Relaxed crystal structures

TbFe6Al6 (Immm), relaxed in r2SCAN:
{"group": "Immm", "cell": {"a": 4.967, "b": 8.612, "c": 8.633}, "sites": [["Tb", "2a", 0, 0, 0], ["Fe", "4h", 0, 0.2607, 0.5], ["Fe", "8k", 0.25, 0.25, 0.25], ["Al", "4g", 0, 0.3381, 0], ["Al", "4i", 0, 0, 0.3472], ["Al", "4j", 0.5, 0, 0.1966]]}
